Relaxed structures: amorphous Fe70P20Ni10

A learned potential made each cell by melting and quenching, and DFT then relaxed it at 0 K.

A cell of the glass, with its volume free (70 Fe, 10 Ni and 20 P atoms), relaxed in r2SCAN:
100
Lattice="10.5645 0 0 0 10.5645 0 0 0 10.5645" pbc="T T T"
Fe 3.155 1.172 0.1
Fe 9.381 3.357 0.116
Fe 7.215 4.417 0.099
Fe 0.849 5.171 0.112
P 6.861 6.704 0.165
Fe 8.563 8.458 0.216
P 4.672 3.008 0.498
Ni 4.977 5.285 0.514
Fe 1.142 2.478 0.682
Fe 9.095 5.969 0.772
Fe 0.861 8.044 0.854
Fe 1.343 0.091 1.17
P 7.746 2.203 1.211
Fe 5.656 1.026 1.269
Fe 2.884 6.91 1.437
Fe 5.934 8.451 1.39
P 9.969 9.779 1.482
Fe 2.812 4.045 1.558
Fe 3.556 9.462 1.599
P 0.032 4.03 1.952
Fe 7.866 9.942 2.172
Fe 9.935 1.551 2.325
Fe 3.399 1.548 2.434
Fe 8.288 3.958 2.43
Fe 6.546 6.033 2.361
Fe 5.714 3.622 2.521
Ni 9.65 7.979 2.555
Fe 0.789 6.046 2.672
P 8.797 6.115 3.097
Fe 7.452 1.453 3.224
Fe 5.616 9.992 3.151
Fe 1.539 2.891 3.321
Fe 4.609 7.649 3.341
Fe 1.851 8.199 3.274
P 1.415 0.352 3.541
Fe 3.004 5.628 3.545
P 5.256 1.58 3.722
Fe 7.347 7.852 3.942
Fe 9.708 10.075 3.992
Ni 3.426 10.051 4.132
Fe 10.108 4.488 4.19
P 5.239 5.291 4.178
P 8.608 2.839 4.414
Fe 3.881 3.338 4.431
P 7.473 10.119 4.531
Fe 7.482 5.095 4.58
Fe 9.769 7.34 4.881
Fe 0.032 1.756 4.999
Ni 6.463 2.85 5.039
Ni 1.332 6.419 5.218
Fe 3.338 7.933 5.339
Fe 0.947 9.266 5.331
Fe 5.618 9.16 5.415
Fe 2.363 1.397 5.467
Fe 1.657 3.942 5.501
Ni 4.801 1.196 5.813
Ni 8.287 1.097 5.851
Fe 3.607 5.469 5.895
Fe 5.712 6.78 5.896
Fe 8.751 9.036 6.25
Fe 8.606 3.728 6.415
P 10.278 5.294 6.351
P 3.655 10.012 6.383
Fe 8.102 6.35 6.527
Fe 5.973 4.509 6.619
Fe 10.355 0.171 6.983
Fe 3.684 3.175 7.055
P 2.362 7.051 7.123
P 6.718 8.299 7.246
Fe 6.558 2.031 7.335
Fe 1.18 2.387 7.262
Fe 0.074 7.474 7.286
Fe 1.822 9.351 7.594
Ni 5.611 10.351 7.72
Fe 1.564 4.978 7.793
Fe 4.308 8.129 7.814
Ni 3.132 0.833 8.001
Fe 9.266 2.061 8.195
Fe 3.998 5.645 8.196
P 7.61 3.884 8.414
Fe 8.033 10.313 8.353
Fe 9.508 5.066 8.545
Fe 6.374 6.15 8.489
Fe 8.566 7.679 8.466
Fe 5.423 3.889 8.917
P 0.452 3.375 9.13
Fe 1.077 0.951 9.21
Ni 4.906 1.72 9.204
Fe 10.478 9.321 9.224
Fe 2.741 3.278 9.32
Fe 1.955 7.224 9.291
Fe 6.46 8.477 9.396
P 10.327 6.941 9.647
Fe 7.245 1.854 9.664
Fe 2.5 9.426 9.9
Fe 4.793 10.033 10.001
Fe 4.325 7.545 10.116
P 3.013 5.451 10.182
Fe 9.502 0.805 10.415
P 7.071 10.251 10.557

A cell of the glass, with its volume free (70 Fe, 10 Ni and 20 P atoms), relaxed in r2SCAN:
100
Lattice="10.54 0 0 0 10.54 0 0 0 10.54" pbc="T T T"
Fe 9.328 7.786 0.111
Fe 1.49 4.735 0.226
Fe 9.927 2.762 0.314
P 0.542 0.769 0.464
Fe 8.868 10.378 0.458
Fe 5.939 2.916 0.695
Fe 7.485 6.255 0.775
Fe 6.255 0.548 0.875
Ni 3.683 3.881 0.942
Fe 6.927 8.719 1.047
Fe 3.266 6.333 1.064
P 5.438 6.911 1.53
Fe 4.476 9.033 1.647
Fe 2.256 0.006 1.668
P 8.181 1.731 1.658
Fe 0.467 6.641 1.691
Fe 8.305 3.991 1.912
Fe 0.074 9.37 1.881
Fe 4.117 1.426 1.96
Ni 1.622 2.817 1.998
P 0.033 4.364 2.004
Ni 5.784 4.862 2.408
Fe 2.255 8.198 2.362
Fe 10.318 1.113 2.542
Fe 8.731 7.945 2.453
Ni 7.861 10.313 2.746
Fe 6.458 2.31 3.033
Fe 2.11 5.131 3.017
P 7.74 6.027 3.074
P 5.704 10.525 3.075
Fe 3.852 3.428 3.278
Ni 4.227 6.841 3.318
Fe 6.275 8.254 3.478
P 0.126 7.893 3.677
Fe 2.25 1.383 3.767
Fe 9.95 5.756 3.826
Fe 8.517 1.7 4.142
Fe 3.782 9.508 4.06
Fe 0.012 3.423 4.219
Fe 1.328 9.762 4.227
Fe 7.905 4.108 4.268
Fe 2.255 7.228 4.533
Fe 9.427 9.748 4.467
Ni 4.755 1.347 4.553
P 5.641 3.688 4.705
Ni 6.169 5.94 4.676
P 0.071 1.167 4.765
Fe 8.244 7.567 4.881
Fe 3.823 5.168 5.123
Fe 6.862 10.057 5.142
Ni 2.541 3.007 5.453
Fe 1.265 5.124 5.51
Fe 4.852 7.81 5.645
Fe 6.815 1.96 5.844
P 3.281 0.864 6.005
Fe 0.294 7.507 6.033
P 8.851 3.133 6.06
Fe 9.421 5.38 6.282
Fe 2.599 9.112 6.252
Fe 1.226 0.891 6.496
P 7.296 6.402 6.525
P 8.648 9.121 6.507
Fe 6.964 4.276 6.579
Fe 2.815 6.651 6.731
Fe 9.043 0.948 6.769
Fe 4.717 2.949 6.823
Fe 0.429 3.166 6.803
Fe 5.022 10.314 6.822
Fe 0.209 9.626 7.346
Fe 6.62 8.337 7.384
Fe 2.74 4.404 7.454
Fe 5.121 5.718 7.602
P 6.671 1.001 7.873
Fe 2.575 2.13 7.988
Fe 4.154 8.32 8.023
Fe 0.701 5.623 8.076
Fe 9.569 7.467 8.227
Fe 1.644 7.976 8.218
Fe 9.022 3.649 8.384
Fe 6.383 3.357 8.629
Fe 2.569 10.341 8.577
Fe 7.568 5.906 8.741
Fe 8.613 9.911 8.674
Fe 0.002 1.195 8.796
P 0.79 3.446 9.036
Ni 4.789 1.48 9.098
P 4.124 3.644 9.163
Fe 3.198 6.145 9.178
Ni 6.067 9.894 9.27
P 7.44 8.085 9.496
Fe 7.813 1.637 9.717
Fe 5.267 7.49 9.894
Fe 0.47 9.332 9.861
P 1.028 6.941 10.084
Fe 9.731 5.317 10.177
P 7.703 4.134 10.269
Fe 5.453 5.167 10.303
Fe 2.944 8.509 10.322
Fe 2.473 2.022 10.405
P 4.057 0.023 10.512

A cell of the glass, with its volume free (70 Fe, 10 Ni and 20 P atoms), relaxed in r2SCAN:
100
Lattice="10.5399 0 0 0 10.5399 0 0 0 10.5399" pbc="T T T"
Fe 0.847 1.005 0.005
Fe 9.219 2.826 0.036
Fe 1.953 7.843 0.043
Fe 10.247 6.717 0.121
Fe 10.34 9.314 0.135
Fe 1.683 3.289 0.155
Fe 2.889 10.228 0.331
P 3.529 1.823 0.624
Fe 3.991 6.163 0.569
Fe 7.215 1.569 0.875
Fe 6.144 8.03 0.974
Fe 1.705 5.543 1.115
Fe 5.373 10.341 1.291
Fe 6.766 4.028 1.378
Fe 7.839 6.503 1.705
Fe 8.047 9.576 1.747
Fe 3.554 3.951 1.847
Fe 9.62 4.912 1.817
P 0.141 2.844 1.893
P 9.618 7.971 1.901
Fe 1.255 9.447 1.934
Fe 9.865 0.678 2.063
Fe 3.532 8.032 2.145
Fe 2.008 1.66 2.203
Fe 5.119 2.045 2.31
Fe 5.39 6.239 2.525
Ni 0.859 6.993 2.646
Fe 8.49 2.682 2.675
Ni 3.575 10.371 2.869
Ni 1.407 4.212 3.054
Ni 7.052 0.612 3.243
Ni 5.785 8.97 3.339
P 5.138 4.16 3.397
Fe 3.145 5.927 3.463
Fe 7.494 4.771 3.609
P 1.502 0.193 3.805
Ni 9.142 6.852 3.922
Fe 10.214 9.118 3.897
P 6.899 7.123 3.954
Fe 3.392 2.229 4.185
Fe 2.049 8.439 4.23
Fe 0.574 2.223 4.319
P 5.219 0.359 4.415
Fe 9.222 0.732 4.355
Fe 9.947 4.36 4.377
Fe 5.957 2.569 4.655
Fe 4.326 7.61 4.701
Fe 7.808 9.166 4.82
P 8.158 2.717 4.897
Fe 1.146 6.312 4.929
P 2.063 4.107 5.172
Ni 3.268 10.343 5.23
Fe 5.707 5.36 5.348
P 9.704 6.176 5.917
Fe 0.771 10.47 5.86
Fe 7.116 0.771 6.007
Ni 4.074 3.615 6.087
Fe 8.179 4.607 6.12
Fe 3.138 5.934 6.234
Fe 7.442 7.193 6.231
Fe 5.625 9.204 6.179
Fe 10.291 8.312 6.319
Fe 1.892 2.14 6.463
Fe 9.642 2.184 6.525
P 9.183 10.413 6.467
Fe 2.552 8.317 6.566
Fe 4.695 1.136 6.731
Fe 0.314 4.316 6.734
P 5.086 7.048 6.86
Fe 6.56 3.137 6.973
P 2.545 0.116 7.212
Fe 8.073 8.98 7.733
Fe 1.168 6.64 7.884
Fe 2.418 3.953 7.999
Fe 6.97 5.611 8.012
P 4.584 2.897 8.119
Fe 9.276 6.225 8.086
P 6.212 10.322 8.078
Fe 4.647 5.198 8.245
Fe 8.8 3.668 8.289
Fe 10.281 0.402 8.411
Fe 7.805 1.369 8.531
P 0.543 2.628 8.53
Fe 3.482 7.33 8.577
Fe 4.069 9.838 8.633
Fe 1.592 9.293 8.692
Fe 5.907 7.935 8.78
P 10.11 8.223 8.752
Fe 2.756 1.588 8.926
Fe 6.587 3.453 9.498
Fe 0.25 4.761 9.451
P 2.47 5.529 9.529
Fe 5.232 1.28 9.732
Fe 8.07 7.599 9.931
Ni 7.062 9.897 10.045
Fe 4.187 3.749 10.149
Ni 8.4 5.108 10.198
P 8.946 0.467 10.361
Fe 6.165 5.854 10.363
P 4.249 8.468 10.463

A cell of the glass, with its volume free (70 Fe, 10 Ni and 20 P atoms), relaxed in r2SCAN:
100
Lattice="10.5516 0 0 0 10.5516 0 0 0 10.5516" pbc="T T T"
Fe 2.27 8.006 0.026
Fe 6.786 6.126 0.218
Fe 1.807 0.115 0.284
Fe 4.434 9.983 0.286
P 10.542 4.378 0.597
Fe 4.913 4.533 0.587
Fe 6.461 8.653 0.656
Fe 5.69 2.104 0.791
Fe 8.021 0.045 0.894
Fe 1.163 2.401 0.948
P 10.282 0.365 1.155
Fe 8.965 2.438 1.211
Fe 4.516 6.967 1.279
Fe 8.581 7.874 1.255
P 3.509 3.035 1.438
Ni 2.211 4.85 1.427
Fe 8.774 5.24 1.792
P 2.831 9.296 1.766
P 5.959 0.129 1.947
Fe 0.33 6.387 1.877
Ni 0.601 8.879 2.004
Fe 3.577 0.885 2.237
Fe 6.781 4.03 2.234
Fe 6.558 6.7 2.541
Fe 2.671 7.246 2.67
Fe 4.853 8.911 2.732
Fe 0.167 3.856 2.831
Ni 1.067 0.684 2.92
Fe 4.14 4.909 2.943
Fe 7.426 1.495 2.97
Fe 9.311 10.232 3.18
Fe 5.051 2.632 3.283
Fe 2.271 2.809 3.337
Fe 7.201 9.191 3.311
Fe 9.161 7.488 3.457
P 7.963 5.514 3.842
P 0.863 7.558 3.834
Fe 8.655 3.267 3.989
Fe 2.891 9.776 3.987
Fe 1.993 5.404 4.1
Fe 4.587 6.955 4.089
Fe 5.61 0.347 4.323
P 10.227 1.614 4.375
Fe 5.896 4.699 4.529
Fe 10.096 5.553 4.634
P 3.761 1.426 4.772
P 6.759 2.403 5.122
Fe 6.93 7.218 5.053
P 5.22 8.865 5.098
Fe 0.572 9.864 5.092
P 8.801 8.827 5.195
Fe 0.579 3.587 5.282
Ni 3.403 3.557 5.314
Fe 8.308 0.606 5.357
Fe 1.718 1.428 5.436
Fe 2.703 7.739 5.416
Fe 7.99 4.62 5.932
Fe 0.329 7.371 5.946
Ni 4.013 5.743 6.157
Fe 3.602 10.085 6.274
Fe 5.664 3.673 6.717
Fe 1.631 5.444 6.663
P 6.19 5.972 6.714
Fe 7.126 9.195 6.675
Fe 10.119 1.614 6.828
Fe 6.066 1.092 6.984
Fe 8.592 7.046 6.971
Ni 4.934 7.874 7.043
P 1.631 8.911 7.065
Fe 9.84 9.494 7.171
Fe 3.723 1.755 7.298
Ni 1.499 3.091 7.43
Fe 9.947 4.881 7.365
Fe 8.005 2.746 7.507
P 3.511 4.046 7.483
Fe 1.546 0.48 7.708
P 8.183 0.328 7.857
Fe 2.695 7.2 8.095
Fe 0.131 7.175 8.246
Fe 7.433 4.932 8.363
Fe 4.898 5.534 8.587
Fe 6.857 7.313 8.644
Fe 3.419 9.64 8.675
Fe 6.22 9.58 8.884
Fe 5.422 3.165 8.987
P 5.133 0.9 9.102
Fe 0.755 9.302 9.202
P 1.24 2 9.257
Fe 9.701 3.319 9.298
Fe 8.642 8.801 9.336
Fe 9.882 0.764 9.45
Ni 7.347 1.448 9.539
Fe 2.617 3.892 9.566
Ni 4.708 7.78 9.582
Fe 9.088 5.912 9.744
Ni 1.099 5.802 9.93
Fe 3.418 1.74 10.152
P 3.294 6.025 10.154
Fe 7.453 3.754 10.405
P 10.46 7.71 10.538
